Relaxed point defects in HfRhSi (Pnma)

Each is one defect in a periodic cell, named by the atoms that it adds and removes. Nearby atoms may have rearranged, and its site needn't be the most stable one. Unless it was free, the lattice is the bulk crystal's, which may come from another functional.

Co in place of one Rh atom (CoHf16Rh15Si16, net moment 1.8 μB), relaxed in r2SCAN:
48
Lattice="-6.4908 0 7.4075 -6.4908 0 -7.4075 6.4908 -7.7982 0" pbc="T T T"
Si -1.774 -4.868 -6.539
Hf 0.127 -6.821 -6.028
Hf -3.112 -2.913 -5.073
Si -5.033 -0.922 -4.52
Rh -0.966 -4.871 -4.18
Rh -7.458 -0.972 -4.18
Co 0.948 -6.82 -3.216
Rh -5.514 -2.917 -3.213
Si -1.43 -6.821 -2.851
Si -7.947 -2.928 -2.827
Si -1.457 -2.915 -2.828
Hf -3.368 -4.879 -2.33
Hf -9.858 -0.963 -2.329
Hf -3.366 -0.958 -2.328
Hf -6.616 -4.889 -1.363
Hf -0.114 -4.903 -1.392
Hf -6.604 -0.939 -1.392
Si -4.707 -6.82 -0.854
Si 1.764 -6.821 -0.912
Si -4.706 -2.92 -0.87
Rh -2.268 -6.82 -0.487
Rh 4.215 -6.82 -0.493
Rh -8.764 -2.917 -0.49
Rh -2.272 -2.926 -0.49
Rh -4.213 -4.863 0.503
Rh 2.281 -4.87 0.488
Rh -10.705 -0.98 0.504
Rh -4.209 -0.973 0.489
Si -1.771 -4.871 0.866
Si -8.262 -0.972 0.864
Si -1.774 -0.974 0.867
Hf 0.144 -6.821 1.357
Hf -6.349 -2.946 1.374
Hf 0.143 -2.896 1.374
Hf -3.138 -6.821 2.346
Hf 3.38 -6.82 2.336
Hf -3.112 -2.929 2.334
Si 1.471 -4.866 2.834
Si -5.019 -0.977 2.835
Si -5.033 -4.92 2.886
Rh -0.957 -4.866 3.211
Rh -7.448 -0.976 3.21
Rh 0.985 -6.821 4.189
Rh -5.514 -2.927 4.194
Si -1.462 -6.82 4.552
Hf -3.367 -4.885 5.079
Hf -6.615 -0.954 6.044
Si -4.706 -2.923 6.537
